Relaxed structures: PdIn2

In PdIn2, every Pd atom was replaced by Co, Zn or Rh. Each began in the structure of PdIn2, and the atoms and the lattice relaxed within its symmetry.

PdIn2 (Fm-3m), relaxed in PBEsol (our DFT code):
{"group": "Fm-3m", "cell": {"a": 6.356}, "sites": [["In", "8c", 0.25, 0.25, 0.25], ["Pd", "4a", 0, 0, 0]]}

PdIn2 (Fm-3m), relaxed in AM05 (VASP):
{"group": "Fm-3m", "cell": {"a": 6.358}, "sites": [["In", "8c", 0.25, 0.25, 0.25], ["Pd", "4a", 0, 0, 0]]}

PdIn2 (Fm-3m), relaxed in OFR2 (VASP):
{"group": "Fm-3m", "cell": {"a": 6.356}, "sites": [["In", "8c", 0.25, 0.25, 0.25], ["Pd", "4a", 0, 0, 0]]}

PdIn2 (Fm-3m), relaxed in HSE06 (our DFT code):
{"group": "Fm-3m", "cell": {"a": 6.402}, "sites": [["In", "8c", 0.25, 0.25, 0.25], ["Pd", "4a", 0, 0, 0]]}

CoIn2 (Fm-3m), relaxed in PBEsol (our DFT code):
{"group": "Fm-3m", "cell": {"a": 6.109}, "sites": [["Co", "4a", 0, 0, 0], ["In", "8c", 0.25, 0.25, 0.25]]}

CoIn2 (Fm-3m), relaxed in AM05 (VASP):
{"group": "Fm-3m", "cell": {"a": 6.108}, "sites": [["Co", "4a", 0, 0, 0], ["In", "8c", 0.25, 0.25, 0.25]]}

CoIn2 (Fm-3m), relaxed in OFR2 (VASP):
{"group": "Fm-3m", "cell": {"a": 6.11}, "sites": [["Co", "4a", 0, 0, 0], ["In", "8c", 0.25, 0.25, 0.25]]}

CoIn2 (Fm-3m), relaxed in HSE06 (our DFT code) (doubtful: a missing or small moment may come from starting with too little spin, or none):
{"group": "Fm-3m", "cell": {"a": 6.134}, "sites": [["Co", "4a", 0, 0, 0], ["In", "8c", 0.25, 0.25, 0.25]]}

ZnIn2 (Fm-3m), relaxed in r2SCAN (our DFT code):
{"group": "Fm-3m", "cell": {"a": 6.541}, "sites": [["In", "8c", 0.25, 0.25, 0.25], ["Zn", "4a", 0, 0, 0]]}

ZnIn2 (Fm-3m), relaxed in AM05 (VASP):
{"group": "Fm-3m", "cell": {"a": 6.513}, "sites": [["In", "8c", 0.25, 0.25, 0.25], ["Zn", "4a", 0, 0, 0]]}

ZnIn2 (Fm-3m), relaxed in OFR2 (VASP):
{"group": "Fm-3m", "cell": {"a": 6.487}, "sites": [["In", "8c", 0.25, 0.25, 0.25], ["Zn", "4a", 0, 0, 0]]}

ZnIn2 (Fm-3m), relaxed in HSE06 (our DFT code):
{"group": "Fm-3m", "cell": {"a": 6.603}, "sites": [["In", "8c", 0.25, 0.25, 0.25], ["Zn", "4a", 0, 0, 0]]}

RhIn2 (Fm-3m), relaxed in AM05 (VASP):
{"group": "Fm-3m", "cell": {"a": 6.287}, "sites": [["In", "8c", 0.25, 0.25, 0.25], ["Rh", "4a", 0, 0, 0]]}

RhIn2 (Fm-3m), relaxed in OFR2 (VASP):
{"group": "Fm-3m", "cell": {"a": 6.291}, "sites": [["In", "8c", 0.25, 0.25, 0.25], ["Rh", "4a", 0, 0, 0]]}

RhIn2 (Fm-3m), relaxed in HSE06 (our DFT code):
{"group": "Fm-3m", "cell": {"a": 6.318}, "sites": [["In", "8c", 0.25, 0.25, 0.25], ["Rh", "4a", 0, 0, 0]]}

CoIn2 (Fm-3m), held on the lattice of PdIn2, spin-polarized, relaxed in r2SCAN (our DFT code):
{"group": "Fm-3m", "cell": {"a": 6.394}, "sites": [["Co", "4a", 0, 0, 0], ["In", "8c", 0.25, 0.25, 0.25]]}

CoIn2 (Fm-3m), held on the lattice of PdIn2, spin-polarized, relaxed in PBEsol (our DFT code):
{"group": "Fm-3m", "cell": {"a": 6.356}, "sites": [["Co", "4a", 0, 0, 0], ["In", "8c", 0.25, 0.25, 0.25]]}

CoIn2 (Fm-3m), held on the lattice of PdIn2, spin-polarized, relaxed in AM05 (VASP):
{"group": "Fm-3m", "cell": {"a": 6.357}, "sites": [["Co", "4a", 0, 0, 0], ["In", "8c", 0.25, 0.25, 0.25]]}

CoIn2 (Fm-3m), held on the lattice of PdIn2, spin-polarized, relaxed in OFR2 (VASP):
{"group": "Fm-3m", "cell": {"a": 6.356}, "sites": [["Co", "4a", 0, 0, 0], ["In", "8c", 0.25, 0.25, 0.25]]}

CoIn2 (Fm-3m), held on the lattice of PdIn2, spin-polarized, relaxed in HSE06 (our DFT code):
{"group": "Fm-3m", "cell": {"a": 6.402}, "sites": [["Co", "4a", 0, 0, 0], ["In", "8c", 0.25, 0.25, 0.25]]}
